Relaxed point defects in YNb2O5N (P1)

Each is one defect in a periodic cell, named by the atoms that it adds and removes. Nearby atoms may have rearranged, and its site needn't be the most stable one. Unless it was free, the lattice is the bulk crystal's, which may come from another functional.

Nb in place of one N atom (N15Nb33O80Y16, charge +3, atomic moments summing to 0.8 μB), loosely relaxed in r2SCAN:
144
Lattice="-0.1206 -11.3003 0.0096 10.4336 -5.6861 0.0119 0.0152 0.0048 14.8895" pbc="T T T"
O 9.308 -15.249 1.212
O 3.606 -12.584 1.153
O 6.799 -10.513 1.172
O 1.456 -10.401 1.229
O 9.409 -9.596 1.225
O 1.617 -4.88 1.222
O 6.834 -4.916 1.201
O 4.215 -3.962 1.2
O 6.164 -13.263 1.272
O 8.847 -12.515 1.265
O 4.109 -9.724 1.331
O 6.201 -7.61 1.319
O 0.953 -7.545 1.291
O 3.635 -6.927 1.274
O 8.904 -6.862 1.307
O 1.041 -1.868 1.339
Nb 2.172 -11.818 2.208
Nb 9.925 -13.977 2.397
Nb 4.822 -2.682 2.393
Nb 7.456 -11.745 2.453
Nb 4.772 -8.406 2.474
Nb 9.955 -8.354 2.466
Nb 2.259 -6.137 2.485
Nb 7.454 -6.148 2.488
O 5.654 -12.122 3.346
N 8.287 -13.519 3.531
N 3.119 -7.968 3.509
N 8.393 -7.859 3.58
O 0.539 -6.496 3.582
O 5.743 -6.534 3.57
N 3.187 -2.162 3.576
O 0.685 -0.731 3.632
O 0.561 -3.659 3.745
N 8.304 -10.718 3.814
O 5.749 -9.401 3.829
O 0.378 -9.273 3.832
N 3.192 -5.076 3.782
N 8.283 -5.023 3.81
O 5.788 -3.654 3.757
Nb 7.393 -14.541 4.82
Nb 2.1 -8.863 4.826
Nb 2.299 -3.43 4.813
Nb 2.376 -11.781 4.907
Nb 9.937 -11.192 4.933
Nb 7.463 -8.929 4.882
Nb 9.892 -5.46 4.899
Nb 4.818 -5.51 4.952
Nb 5.162 -11.471 5.081
O 3.532 -10.049 5.584
O 6.46 -13.074 5.848
O 0.993 -10.489 6.04
O 0.987 -4.757 6.003
O 8.787 -15.255 6.054
O 9.327 -12.436 6.145
O 8.873 -9.68 6.07
O 6.818 -7.653 6.109
O 4.186 -6.796 6.111
O 6.232 -4.671 6.052
O 3.648 -4.081 6.1
O 1.597 -2.039 6.051
O 3.952 -12.469 6.21
O 6.214 -10.286 6.209
O 1.565 -7.709 6.202
O 9.415 -6.71 6.153
Y 10.367 -8.562 7.403
Y 5.144 -8.542 7.41
Y 2.438 -5.895 7.426
Y 7.666 -5.892 7.441
Y 5.15 -2.912 7.415
Y 10.308 -14.23 7.472
Y 7.684 -11.503 7.493
Y 2.385 -11.58 7.754
O 8.56 -13.35 8.637
O 3.395 -7.684 8.612
O 8.635 -7.694 8.627
N 5.954 -12.447 8.683
N 6.007 -6.842 8.717
O 3.484 -2.061 8.731
O 9.058 -16.048 8.791
O 9.138 -10.394 8.814
O 3.911 -10.328 8.768
N 1.288 -9.756 8.832
N 6.538 -9.715 8.84
N 0.776 -6.838 8.758
O 3.92 -4.771 8.801
N 1.345 -4.09 8.768
N 6.571 -4.09 8.786
N 0.782 -1.197 8.818
Nb 7.864 -14.635 9.785
Nb 5.447 -11.156 9.819
Nb 7.963 -8.961 9.797
Nb 2.694 -8.927 9.788
Nb 0.252 -5.495 9.817
Nb 5.48 -5.519 9.808
Nb 2.73 -3.372 9.821
Nb 0.127 -11.132 9.869
O 9.584 -14.972 11.106
O 1.84 -10.83 11.105
O 7.115 -10.841 11.089
O 4.376 -9.313 11.098
O 9.651 -9.32 11.125
O 1.936 -5.161 11.074
O 7.174 -5.18 11.066
O 4.468 -3.696 11.096
O 7.062 -13.639 11.316
O 1.884 -7.963 11.335
O 7.127 -7.983 11.344
O 4.478 -12.155 11.371
O 9.739 -12.173 11.396
O 4.538 -6.53 11.371
O 9.764 -6.53 11.416
O 1.937 -2.345 11.354
Nb 5.34 -13.999 12.337
Nb 5.397 -8.343 12.337
Nb 2.79 -11.811 12.414
Nb 8.044 -11.824 12.411
Nb 0.149 -8.314 12.353
Nb 2.85 -6.177 12.4
Nb 8.057 -6.178 12.409
Nb 0.207 -2.656 12.364
O 3.916 -13.287 13.515
O 6.578 -12.582 13.529
O 3.988 -7.617 13.548
O 1.389 -6.901 13.539
O 9.173 -13.281 13.557
O 8.597 -10.56 13.644
O 0.735 -9.577 13.595
O 5.972 -9.604 13.586
O 9.23 -7.604 13.583
O 6.617 -6.924 13.551
O 3.404 -4.912 13.632
O 8.636 -4.9 13.622
O 6.024 -3.97 13.575
O 0.782 -3.933 13.604
O 1.443 -1.242 13.557
O 3.353 -10.554 13.659
Y 7.605 -14.403 14.839
Y 5.151 -11.407 14.835
Y 10.367 -5.738 14.823
Y 2.518 -3.111 14.818
Y 10.377 -11.411 14.864
Y 2.459 -8.713 14.868
Y 7.682 -8.735 14.85
Y 5.152 -5.777 14.874

Nb in place of one N atom (N15Nb33O80Y16, charge +1, atomic moments summing to 0.9 μB), loosely relaxed in r2SCAN:
144
Lattice="-0.1206 -11.3003 0.0096 10.4336 -5.6861 0.0119 0.0152 0.0048 14.8895" pbc="T T T"
Y 5.155 -5.772 0.012
O 9.315 -15.241 1.201
O 3.611 -12.561 1.158
O 8.842 -12.511 1.248
O 6.81 -10.509 1.171
O 1.458 -10.381 1.227
O 9.434 -9.583 1.229
O 1.628 -4.871 1.221
O 6.854 -4.919 1.178
O 4.221 -3.949 1.202
O 6.16 -13.251 1.254
O 4.129 -9.709 1.292
O 6.189 -7.607 1.307
O 0.949 -7.529 1.287
O 3.633 -6.924 1.263
O 8.91 -6.869 1.287
O 1.047 -1.849 1.332
Nb 2.196 -11.773 2.265
Nb 9.92 -13.974 2.417
Nb 4.82 -2.665 2.407
Nb 7.467 -11.753 2.464
Nb 4.776 -8.411 2.47
Nb 9.978 -8.327 2.469
Nb 7.479 -6.155 2.511
Nb 2.266 -6.139 2.491
O 5.679 -12.129 3.346
N 8.294 -13.489 3.527
N 3.121 -7.97 3.483
N 8.386 -7.865 3.573
O 0.542 -6.487 3.572
O 5.747 -6.547 3.576
N 3.193 -2.149 3.569
O 0.674 -0.749 3.619
N 8.323 -10.695 3.8
O 5.722 -9.424 3.845
O 0.359 -9.274 3.84
N 3.191 -5.068 3.782
N 8.244 -4.958 3.787
O 0.568 -3.651 3.757
O 5.769 -3.647 3.773
Nb 7.404 -14.541 4.832
Nb 2.139 -8.924 4.798
Nb 2.299 -3.394 4.831
Nb 2.357 -11.779 4.896
Nb 9.94 -11.191 4.926
Nb 7.462 -8.943 4.875
Nb 4.815 -5.502 4.934
Nb 9.872 -5.444 4.891
Nb 5.132 -11.446 5.069
O 3.54 -10.031 5.728
O 6.453 -13.057 5.851
O 0.984 -4.765 6.004
O 8.751 -15.265 6.101
O 9.327 -12.443 6.136
O 0.962 -10.498 6.081
O 8.868 -9.698 6.079
O 6.804 -7.656 6.106
O 4.182 -6.792 6.102
O 9.39 -6.715 6.137
O 6.218 -4.662 6.057
O 3.634 -4.085 6.113
O 1.567 -2.043 6.094
O 3.947 -12.485 6.195
O 6.214 -10.285 6.217
O 1.565 -7.754 6.197
Y 10.332 -14.254 7.429
Y 5.124 -8.557 7.37
Y 10.355 -8.555 7.391
Y 2.429 -5.922 7.396
Y 7.656 -5.898 7.42
Y 5.152 -2.898 7.383
Y 7.677 -11.515 7.467
Y 2.377 -11.564 7.713
O 8.564 -13.369 8.62
O 3.39 -7.702 8.608
O 8.624 -7.702 8.629
N 5.958 -12.45 8.683
N 0.768 -6.842 8.746
N 5.99 -6.841 8.701
O 3.48 -2.069 8.714
O 9.043 -16.078 8.807
O 3.899 -10.352 8.795
O 9.12 -10.415 8.822
N 1.28 -9.751 8.847
N 6.521 -9.708 8.841
O 3.898 -4.796 8.809
N 1.331 -4.089 8.764
N 6.558 -4.085 8.785
N 0.784 -1.199 8.815
Nb 7.868 -14.646 9.77
Nb 5.451 -11.16 9.819
Nb 7.957 -8.975 9.794
Nb 2.698 -8.94 9.792
Nb 0.253 -5.5 9.809
Nb 5.477 -5.522 9.798
Nb 2.728 -3.377 9.804
Nb 0.134 -11.139 9.868
O 9.59 -14.972 11.106
O 1.847 -10.836 11.112
O 7.123 -10.845 11.088
O 4.385 -9.313 11.108
O 9.658 -9.323 11.124
O 1.937 -5.168 11.073
O 7.176 -5.191 11.063
O 4.472 -3.691 11.089
O 7.068 -13.645 11.308
O 1.888 -7.965 11.336
O 7.128 -7.987 11.341
O 1.94 -2.352 11.348
O 4.484 -12.158 11.371
O 9.741 -12.175 11.392
O 4.541 -6.527 11.372
O 9.771 -6.535 11.416
Nb 5.348 -14.001 12.334
Nb 5.402 -8.34 12.346
Nb 2.797 -11.816 12.421
Nb 8.051 -11.827 12.418
Nb 0.152 -8.313 12.352
Nb 2.857 -6.171 12.408
Nb 8.065 -6.179 12.413
Nb 0.214 -2.66 12.365
O 3.916 -13.295 13.512
O 9.168 -13.288 13.55
O 6.575 -12.576 13.518
O 3.983 -7.62 13.544
O 1.385 -6.89 13.535
O 6.617 -6.917 13.548
O 8.607 -10.562 13.646
O 0.743 -9.573 13.591
O 5.987 -9.6 13.589
O 9.227 -7.617 13.573
O 3.411 -4.907 13.637
O 8.652 -4.903 13.618
O 6.033 -3.97 13.567
O 0.794 -3.928 13.61
O 1.442 -1.238 13.55
O 3.361 -10.554 13.655
Y 2.522 -3.091 14.848
Y 7.607 -14.412 14.864
Y 5.16 -11.405 14.854
Y 2.454 -8.708 14.889
Y 7.691 -8.728 14.877
Y -0.047 -5.72 14.874
Y 10.386 -5.73 14.855

Nb in place of one N atom (N15Nb33O80Y16, charge +5, atomic moments summing to 0.9 μB), loosely relaxed in r2SCAN:
144
Lattice="-0.1206 -11.3003 0.0096 10.4336 -5.6861 0.0119 0.0152 0.0048 14.8895" pbc="T T T"
Y 5.097 -11.395 0.034
Y 7.685 -8.727 0.031
Y 5.142 -5.753 0.043
Y 10.397 -5.773 0.042
Y 2.484 -3.061 0.013
Y 7.581 -14.403 0.061
Y 10.327 -11.389 0.061
Y 2.465 -8.741 0.083
O 9.367 -15.252 1.209
O 1.55 -10.512 1.249
O 6.811 -10.532 1.232
O 4.187 -9.613 1.239
O 9.425 -9.605 1.208
O 1.617 -4.861 1.221
O 6.852 -4.887 1.224
O 4.225 -3.943 1.2
O 6.119 -13.203 1.29
O 3.557 -12.535 1.258
O 8.823 -12.537 1.308
O 6.183 -7.571 1.281
O 0.944 -7.549 1.292
O 3.614 -6.905 1.276
O 8.863 -6.909 1.259
O 0.996 -1.887 1.252
Nb 10.007 -8.343 2.44
Nb 4.799 -2.677 2.422
Nb 9.936 -14.004 2.461
Nb 2.203 -11.773 2.518
Nb 7.432 -11.781 2.526
Nb 4.775 -8.338 2.461
Nb 7.491 -6.153 2.501
Nb 2.242 -6.124 2.506
N 8.296 -13.568 3.544
N 8.386 -7.895 3.538
O 0.515 -6.495 3.547
O 5.766 -6.545 3.543
N 3.175 -2.245 3.516
O 0.587 -0.87 3.511
O 5.703 -12.187 3.562
N 3.142 -7.885 3.561
N 8.425 -5.069 3.746
N 3.1 -10.713 3.826
N 8.349 -10.717 3.807
O 5.745 -9.35 3.805
N 3.165 -5.076 3.804
O 0.549 -3.678 3.783
O 5.76 -3.712 3.779
O 0.474 -9.284 3.854
Nb 7.355 -14.657 4.791
Nb 2.253 -8.967 4.836
Nb 7.486 -8.963 4.85
Nb 2.292 -3.343 4.807
Nb 4.752 -11.167 4.914
Nb 9.982 -11.146 4.893
Nb 4.795 -5.551 4.906
Nb 10.011 -5.592 4.869
O 0.904 -10.437 6.039
O 6.208 -10.424 6.029
O 6.218 -4.783 6.015
O 1.002 -4.737 6.035
O 8.696 -15.514 6.061
O 6.846 -13.413 6.146
O 4.219 -12.453 6.145
O 9.429 -12.43 6.132
O 3.595 -9.762 6.121
O 8.866 -9.725 6.082
O 6.818 -7.727 6.127
O 9.447 -6.851 6.084
O 3.642 -4.126 6.113
O 1.698 -2.07 6.09
O 1.631 -7.714 6.173
O 4.23 -6.796 6.167
Y 10.236 -14.354 6.995
Y 2.425 -11.638 7.284
Y 5.139 -8.61 7.325
Y 2.521 -5.869 7.312
Y 5.218 -2.969 7.299
Y -0.021 -2.887 7.308
Y 7.69 -11.577 7.351
Y 7.73 -5.974 7.382
O 8.717 -7.739 8.563
O 3.528 -2.121 8.64
N 0.826 -1.009 8.636
O 8.93 -13.432 8.683
N 6.461 -9.905 8.714
O 3.385 -7.747 8.691
N 6.507 -4.255 8.692
N 1.407 -4.183 8.746
O 9.085 -10.356 8.783
O 8.934 -16.071 8.883
N 6.308 -12.771 8.918
O 3.815 -10.572 8.858
N 1.072 -9.281 8.921
N 6.215 -7.128 8.943
O 3.928 -4.935 8.863
Nb 7.609 -14.589 9.711
Nb 7.686 -8.8 9.678
Nb 5.532 -11.345 9.795
Nb 0.094 -11.102 9.804
Nb 2.883 -9.11 9.826
Nb 5.508 -5.674 9.818
Nb 2.854 -3.362 9.821
Nb 0.129 -7.802 9.898
Nb 0.117 -4.956 9.961
O 1.847 -10.755 11.017
O 9.466 -14.76 11.137
O 7.045 -10.805 11.09
O 4.446 -9.313 11.119
O 9.574 -9.244 11.127
O 7.119 -5.09 11.051
O 4.474 -3.698 11.076
O 1.809 -7.928 11.229
O 1.86 -5.07 11.166
O 1.908 -2.316 11.231
O 4.445 -12.181 11.315
O 9.721 -12.104 11.327
O 9.724 -6.471 11.326
O 7.018 -13.652 11.382
O 7.096 -7.954 11.383
O 4.493 -6.512 11.378
Nb 5.309 -14.009 12.402
Nb 2.788 -11.771 12.37
Nb 7.97 -11.796 12.437
Nb 5.399 -8.324 12.443
Nb 2.843 -6.119 12.413
Nb 8.056 -6.109 12.409
Nb 0.213 -2.572 12.405
Nb 0.137 -8.294 12.608
O 3.863 -13.257 13.506
O 6.51 -12.529 13.518
O 3.933 -7.61 13.548
O 9.197 -7.551 13.538
O 1.336 -6.891 13.525
O 6.588 -6.857 13.523
O 1.408 -1.194 13.46
O 9.123 -13.214 13.626
O 3.375 -10.538 13.596
O 8.588 -10.54 13.615
O 0.795 -9.653 13.632
O 3.393 -4.882 13.638
O 8.675 -4.842 13.59
O 0.761 -3.877 13.589
O 6.017 -3.948 13.632
O 5.987 -9.585 13.65

Nb in place of one N atom (N15Nb33O80Y16, charge +7, atomic moments summing to 0.7 μB), loosely relaxed in r2SCAN:
144
Lattice="-0.1206 -11.3003 0.0096 10.4336 -5.6861 0.0119 0.0152 0.0048 14.8895" pbc="T T T"
Y 7.691 -8.731 0.045
Y 2.503 -3.059 0.039
Y 7.573 -14.414 0.09
Y 5.105 -11.396 0.052
Y 10.326 -11.361 0.094
Y 2.509 -8.745 0.148
Y 5.142 -5.752 0.061
Y 10.393 -5.767 0.087
O 9.368 -15.252 1.212
O 6.831 -10.536 1.226
O 9.429 -9.603 1.21
O 1.63 -4.855 1.224
O 6.856 -4.891 1.227
O 4.236 -3.946 1.203
O 0.995 -1.883 1.246
O 6.118 -13.195 1.285
O 3.554 -12.546 1.25
O 8.824 -12.542 1.302
O 1.556 -10.507 1.278
O 4.219 -9.626 1.262
O 6.187 -7.569 1.275
O 0.943 -7.541 1.287
O 3.618 -6.914 1.277
O 8.859 -6.921 1.26
Nb 10.015 -8.342 2.448
Nb 4.81 -2.677 2.427
Nb 9.944 -14.002 2.463
Nb 2.213 -11.783 2.525
Nb 7.442 -11.78 2.529
Nb 4.798 -8.334 2.478
Nb 7.496 -6.158 2.505
Nb 2.25 -6.124 2.51
N 8.302 -13.565 3.538
N 8.401 -7.889 3.546
O 5.775 -6.558 3.546
O 0.525 -6.499 3.547
N 3.19 -2.244 3.523
O 0.598 -0.888 3.51
O 5.711 -12.192 3.559
N 3.156 -7.881 3.562
N 8.438 -5.065 3.736
N 3.105 -10.707 3.825
N 8.36 -10.711 3.809
O 5.761 -9.358 3.808
N 3.172 -5.075 3.805
O 0.556 -3.689 3.785
O 5.765 -3.723 3.774
O 0.471 -9.28 3.868
Nb 7.359 -14.668 4.773
Nb 2.259 -8.967 4.828
Nb 2.294 -3.346 4.8
Nb 4.754 -11.164 4.898
Nb 9.991 -11.144 4.883
Nb 7.496 -8.96 4.855
Nb 4.797 -5.561 4.903
Nb 10.013 -5.611 4.859
O 0.9 -10.449 6.029
O 6.199 -10.411 6.023
O 6.214 -4.785 6.007
O 8.682 -15.541 6.062
O 6.859 -13.419 6.133
O 4.22 -12.445 6.14
O 9.432 -12.431 6.12
O 3.584 -9.769 6.122
O 8.856 -9.736 6.098
O 6.813 -7.718 6.122
O 9.442 -6.863 6.081
O 0.994 -4.731 6.054
O 3.633 -4.139 6.119
O 1.701 -2.075 6.086
O 1.635 -7.714 6.173
O 4.222 -6.794 6.174
Y 10.23 -14.362 6.922
Y 5.205 -2.951 7.24
Y 2.417 -11.642 7.262
Y 7.683 -11.566 7.3
Y 5.126 -8.612 7.292
Y 2.518 -5.862 7.294
Y -0.016 -2.89 7.294
Y 7.731 -5.983 7.363
O 8.702 -7.763 8.547
O 3.523 -2.147 8.633
N 0.801 -1 8.619
O 9.01 -13.368 8.683
N 6.433 -9.918 8.698
O 3.365 -7.771 8.698
N 6.45 -4.264 8.656
O 9.052 -10.43 8.824
N 1.333 -4.166 8.817
O 8.914 -16.011 8.919
N 6.352 -12.801 8.909
O 3.803 -10.595 8.863
N 1.063 -9.272 8.89
N 6.203 -7.142 8.945
O 3.873 -4.978 8.9
Nb 7.524 -14.598 9.666
Nb 7.624 -8.77 9.661
Nb 5.549 -11.367 9.772
Nb 0.084 -11.119 9.814
Nb 2.917 -9.137 9.835
Nb 5.482 -5.687 9.815
Nb 2.845 -3.367 9.828
Nb 0.079 -7.927 9.868
Nb 0.027 -4.884 10.057
O 1.846 -10.748 10.996
O 7.117 -5.053 11.017
O 7.049 -10.79 11.076
O 4.432 -9.302 11.12
O 9.611 -9.157 11.082
O 4.47 -3.71 11.078
O 9.659 -14.773 11.186
O 1.714 -7.905 11.178
O 1.816 -5.107 11.177
O 1.928 -2.3 11.239
O 4.468 -12.176 11.3
O 9.718 -12.129 11.292
O 9.7 -6.462 11.315
O 7.041 -13.679 11.379
O 7.081 -7.937 11.38
O 4.493 -6.517 11.373
Nb 5.31 -14.023 12.405
Nb 2.821 -11.762 12.351
Nb 7.943 -11.798 12.424
Nb 2.862 -6.103 12.405
Nb 8.039 -6.085 12.405
Nb 5.402 -8.319 12.466
Nb 0.248 -2.498 12.458
Nb 0.179 -8.271 12.751
O 1.401 -1.146 13.45
O 3.852 -13.26 13.482
O 6.499 -12.527 13.499
O 3.919 -7.612 13.539
O 9.184 -7.534 13.533
O 1.348 -6.882 13.531
O 6.575 -6.841 13.51
O 9.108 -13.232 13.626
O 8.604 -10.554 13.585
O 3.387 -10.536 13.586
O 5.998 -9.586 13.65
O 3.399 -4.87 13.627
O 8.693 -4.825 13.568
O 6.022 -3.954 13.631
O 0.759 -3.847 13.591
O 0.821 -9.635 13.731

Nb in place of one N atom (N15Nb33O80Y16, charge -1, atomic moments summing to 0.9 μB), loosely relaxed in r2SCAN:
144
Lattice="-0.1206 -11.3003 0.0096 10.4336 -5.6861 0.0119 0.0152 0.0048 14.8895" pbc="T T T"
Y 7.585 -14.39 0.025
Y 10.34 -11.418 0.03
Y 7.665 -8.732 0.033
Y 5.16 -5.768 0.028
O 3.59 -12.56 1.139
O 9.317 -15.244 1.202
O 6.808 -10.52 1.203
O 1.456 -10.404 1.208
O 4.146 -9.648 1.203
O 9.435 -9.589 1.198
O 3.612 -6.893 1.235
O 1.618 -4.885 1.193
O 6.837 -4.892 1.21
O 4.219 -3.949 1.211
O 0.997 -1.913 1.241
O 6.134 -13.216 1.285
O 8.792 -12.51 1.268
O 6.162 -7.591 1.277
O 0.91 -7.539 1.261
O 8.877 -6.87 1.291
Nb 2.072 -11.871 2.215
Nb 9.902 -13.976 2.442
Nb 4.791 -2.651 2.428
Nb 7.404 -11.77 2.537
Nb 4.692 -8.364 2.45
Nb 9.909 -8.344 2.506
Nb 2.236 -6.147 2.504
Nb 7.456 -6.141 2.534
O 5.594 -12.061 3.445
N 3 -7.963 3.401
N 8.215 -13.533 3.493
N 8.276 -7.943 3.504
O 0.474 -6.479 3.513
O 5.692 -6.51 3.543
N 3.177 -2.169 3.511
O 0.472 -0.937 3.48
N 8.342 -10.73 3.825
O 5.785 -9.3 3.8
N 3.157 -5.085 3.787
N 8.328 -5.078 3.8
O 0.515 -3.682 3.789
O 5.775 -3.644 3.788
O 0.307 -9.232 3.878
Nb 7.417 -14.615 4.845
Nb 2.113 -11.956 4.807
Nb 4.719 -10.907 4.793
Nb 2.245 -9.069 4.803
Nb 2.275 -3.403 4.822
Nb 9.974 -11.194 4.932
Nb 7.477 -8.989 4.932
Nb 4.808 -5.465 4.93
Nb 9.937 -16.743 4.952
O 3.823 -9.388 5.92
O 1.02 -4.789 6.017
O 6.261 -4.709 6.047
O 8.819 -15.319 6.102
O 6.734 -13.319 6.082
O 9.381 -12.444 6.146
O 3.908 -12.189 6.083
O 6.248 -10.338 6.094
O 8.894 -9.725 6.116
O 1.593 -7.753 6.13
O 6.876 -7.651 6.117
O 3.695 -4.006 6.068
O 1.126 -10.469 6.153
O 4.238 -6.697 6.161
O 9.497 -6.731 6.168
O 1.58 -2.116 6.204
Y 5.208 -2.851 7.325
Y 7.634 -11.564 7.393
Y 10.361 -8.581 7.427
Y -0.05 -8.547 7.364
Y 5.198 -8.521 7.402
Y 2.435 -5.967 7.381
Y 7.726 -5.885 7.388
Y 2.407 -11.592 7.716
O 8.601 -13.379 8.621
O 3.431 -7.711 8.641
O 8.639 -7.724 8.647
N 5.963 -12.461 8.707
N 6.066 -6.804 8.712
O 3.502 -2.11 8.667
O 9.036 -16.106 8.84
O 9.112 -10.459 8.827
O 3.892 -10.39 8.846
N 6.537 -9.733 8.829
N 0.798 -6.861 8.75
O 3.883 -4.838 8.824
N 1.331 -4.113 8.776
N 6.551 -4.051 8.78
N 1.28 -9.745 8.854
N 0.809 -1.214 8.851
Nb 7.878 -14.64 9.758
Nb 5.47 -11.164 9.833
Nb 2.707 -8.956 9.797
Nb 7.964 -9.003 9.798
Nb 0.252 -5.523 9.804
Nb 5.493 -5.505 9.793
Nb 2.74 -3.39 9.785
Nb 0.151 -11.138 9.874
O 9.597 -14.966 11.113
O 1.861 -10.838 11.115
O 7.137 -10.838 11.098
O 4.405 -9.312 11.118
O 9.673 -9.323 11.113
O 1.937 -5.184 11.076
O 7.179 -5.177 11.071
O 4.48 -3.683 11.087
O 7.075 -13.643 11.314
O 1.895 -7.98 11.347
O 7.138 -7.993 11.338
O 1.949 -2.372 11.339
O 4.496 -12.162 11.379
O 9.741 -12.179 11.399
O 4.551 -6.523 11.371
O 9.774 -6.527 11.423
Nb 5.354 -14.002 12.34
Nb 2.801 -11.83 12.427
Nb 8.048 -11.837 12.432
Nb 0.153 -8.308 12.36
Nb 5.411 -8.337 12.358
Nb 2.861 -6.181 12.406
Nb 8.064 -6.181 12.41
Nb 0.219 -2.662 12.366
O 3.899 -13.316 13.501
O 6.561 -12.567 13.527
O 3.972 -7.636 13.537
O 1.374 -6.886 13.529
O 6.606 -6.905 13.535
O 1.424 -1.233 13.525
O 9.155 -13.293 13.559
O 3.357 -10.561 13.645
O 8.597 -10.563 13.643
O 0.726 -9.581 13.591
O 5.995 -9.6 13.596
O 9.216 -7.623 13.571
O 3.422 -4.915 13.63
O 8.629 -4.903 13.626
O 6.037 -3.955 13.587
O 0.789 -3.944 13.59
Y 5.153 -11.391 14.886
Y 2.428 -8.705 14.892
Y 10.35 -5.744 14.855
Y 2.516 -3.123 14.853

Nb in place of one N atom (N15Nb33O80Y16, charge -3, atomic moments summing to 0.9 μB), loosely relaxed in r2SCAN:
144
Lattice="-0.1206 -11.3003 0.0096 10.4336 -5.6861 0.0119 0.0152 0.0048 14.8895" pbc="T T T"
Y 5.148 -11.385 0.025
Y 10.324 -11.409 0.049
Y 2.421 -8.687 0.02
Y 7.595 -14.387 0.059
Y 7.652 -8.729 0.073
Y 5.167 -5.783 0.069
O 3.593 -12.551 1.14
O 9.322 -15.251 1.214
O 6.836 -10.543 1.201
O 1.446 -10.36 1.21
O 4.16 -9.621 1.161
O 9.447 -9.58 1.187
O 0.886 -7.511 1.22
O 3.595 -6.887 1.23
O 1.608 -4.866 1.171
O 6.852 -4.911 1.226
O 4.235 -3.938 1.226
O 1.016 -1.887 1.223
O 6.13 -13.223 1.273
O 8.769 -12.526 1.27
O 6.171 -7.606 1.31
O 8.877 -6.875 1.276
Nb 2.104 -11.807 2.247
Nb 9.918 -13.96 2.438
Nb 4.595 -8.41 2.537
Nb 9.954 -8.334 2.492
Nb 7.436 -6.209 2.527
Nb 2.237 -6.128 2.504
Nb 4.777 -2.618 2.459
Nb 7.35 -11.796 2.583
N 2.848 -7.941 3.33
O 5.535 -12.076 3.42
O 0.459 -0.916 3.441
N 8.213 -13.555 3.475
N 8.316 -7.967 3.494
O 5.644 -6.566 3.546
O 0.446 -6.464 3.475
N 3.114 -2.188 3.49
O 5.849 -9.335 3.792
N 3.159 -5.09 3.81
N 8.233 -5.124 3.849
O 0.512 -3.7 3.79
O 5.733 -3.659 3.822
N 8.334 -10.766 3.857
O 0.258 -9.239 3.896
Nb 4.611 -10.751 4.733
Nb 2.301 -9.178 4.742
Nb 7.409 -14.631 4.833
Nb 2.086 -11.983 4.804
Nb 2.271 -3.424 4.84
Nb 9.922 -16.735 4.934
Nb 9.981 -11.205 4.926
Nb 7.498 -9.004 4.936
Nb 4.824 -5.465 4.925
O 3.891 -12.188 6.019
O 1.012 -4.788 6.031
O 8.81 -15.32 6.108
O 6.74 -13.321 6.08
O 9.372 -12.45 6.144
O 1.12 -10.475 6.137
O 6.266 -10.314 6.083
O 8.918 -9.726 6.121
O 3.752 -9.441 6.087
O 1.624 -7.727 6.102
O 6.902 -7.638 6.106
O 6.249 -4.699 6.074
O 3.686 -4.036 6.094
O 4.273 -6.717 6.156
O 9.508 -6.723 6.179
O 1.588 -2.137 6.225
Y 5.085 -14.129 7.299
Y 0.007 -8.53 7.282
Y 2.446 -6.006 7.334
Y 7.625 -11.562 7.362
Y 10.366 -8.572 7.427
Y 5.228 -8.515 7.385
Y 7.739 -5.876 7.37
Y 2.443 -11.561 7.678
O 8.616 -13.394 8.604
N 5.966 -12.451 8.695
O 3.455 -7.719 8.655
O 8.646 -7.732 8.653
N 0.806 -6.855 8.732
N 6.081 -6.785 8.703
O 3.505 -2.11 8.65
O 9.104 -10.478 8.832
N 1.279 -9.725 8.847
N 6.532 -9.723 8.842
O 3.872 -4.858 8.839
N 1.321 -4.094 8.788
N 6.539 -4.024 8.788
N 0.83 -1.192 8.829
O 9.015 -16.142 8.868
O 3.885 -10.417 8.895
Nb 7.894 -14.641 9.746
Nb 5.483 -11.168 9.841
Nb 2.715 -8.96 9.799
Nb 7.972 -9.012 9.803
Nb 0.262 -5.526 9.795
Nb 5.501 -5.495 9.79
Nb 2.75 -3.392 9.773
Nb 0.169 -11.13 9.865
O 9.613 -14.958 11.111
O 1.878 -10.832 11.112
O 7.15 -10.838 11.098
O 4.421 -9.307 11.13
O 9.685 -9.321 11.109
O 1.945 -5.185 11.073
O 7.181 -5.179 11.082
O 4.491 -3.679 11.091
O 7.083 -13.645 11.312
O 1.904 -7.977 11.346
O 7.147 -7.992 11.34
O 1.956 -2.368 11.329
O 4.508 -12.164 11.383
O 9.745 -12.179 11.392
O 4.56 -6.516 11.372
O 9.782 -6.519 11.418
Nb 5.366 -14.005 12.351
Nb 2.811 -11.832 12.428
Nb 8.054 -11.844 12.436
Nb 0.164 -8.3 12.361
Nb 5.421 -8.327 12.366
Nb 2.872 -6.17 12.413
Nb 8.077 -6.179 12.419
Nb 0.226 -2.656 12.368
O 3.892 -13.327 13.493
O 6.554 -12.555 13.52
O 3.967 -7.633 13.532
O 1.367 -6.863 13.514
O 6.604 -6.891 13.538
O 1.418 -1.217 13.511
O 9.149 -13.301 13.553
O 3.362 -10.563 13.642
O 8.601 -10.564 13.635
O 0.736 -9.571 13.59
O 6.002 -9.591 13.602
O 9.208 -7.634 13.561
O 3.439 -4.914 13.639
O 8.644 -4.904 13.634
O 6.05 -3.95 13.602
O 0.802 -3.933 13.586
Y 10.368 -5.735 14.881
Y 2.527 -3.113 14.883
